Nb2Cd3SbP3 (R3m)

This crystal was modelled from Nb2Cd3As4 (P-43m; itself a randomly generated crystal) by replacing As by P, then replacing 25% of the P by Sb in an ordered pattern.

How was it computed?
The geometry is from r2SCAN (VASP, 450 eV cutoff) under symmetry constraints. Values from PBEsol (GPAW) and the machine-learned potential PET-OMAD-S follow a separate relaxation.

Computing times, on virtual CPUs of a shared AMD EPYC server
Method | k-points | One run
r2SCAN (VASP) | 5×5×5 | not given
r2SCAN (GPAW) | 5×5×5 | 4.4 min on 2 CPUs
PBEsol (GPAW) | 5×5×5 | 79 s on 2 CPUs
LAK (VASP) | 5×5×5 | not given
PET-OMAD-S | n/a | under 1 s on 1 CPU
One run is the wall time to compute the 9-atom cell from scratch, at fixed geometry with those k-points, plus any analysis of its bands, orbitals and charges, which differs between methods.

A machine-learned potential finds that this structure, once disturbed, distorts and gains at least 22 meV per atom. The formation energy's elemental references include orthorhombic P. The density of states is a broadened average over interpolated bands, and can be 20% or more from the value at the Fermi level itself.

Where are the atoms?
{"space_group": "R3m (No. 160, hexagonal axes)", "abc_angstrom": [8.254, 8.254, 10.768], "angles": [90, 90, 120], "sites": [["Sb", "3a", 0, 0, 0.2702], ["P", "9b", 0.0029, 0.5014, 0.2513], ["Nb", "3a", 0, 0, 0.9964], ["Nb", "3a", 0, 0, 0.5256], ["Cd", "9b", 0.3483, 0.1741, 0.1513]]}

What does the calculation predict?
Formation energy (eV/atom): r2SCAN gives −0.033, PBEsol gives 0.031, PET-OMAD-S gives −0.016
Volume per atom (Å³): r2SCAN gives 23.53, PBEsol gives 22.82, PET-OMAD-S gives 22.81
Bulk modulus (GPa): PET-OMAD-S gives 92
Density of states within 0.4 eV of E_F (states/eV per atom): r2SCAN gives 0.57, PBEsol gives 0.57

It has no band gap in r2SCAN, and the states at the Fermi level are mainly Nb d.

What is known of its stability?
At 0 K, PET-OMAD-S finds a vibration that is very soft or unstable.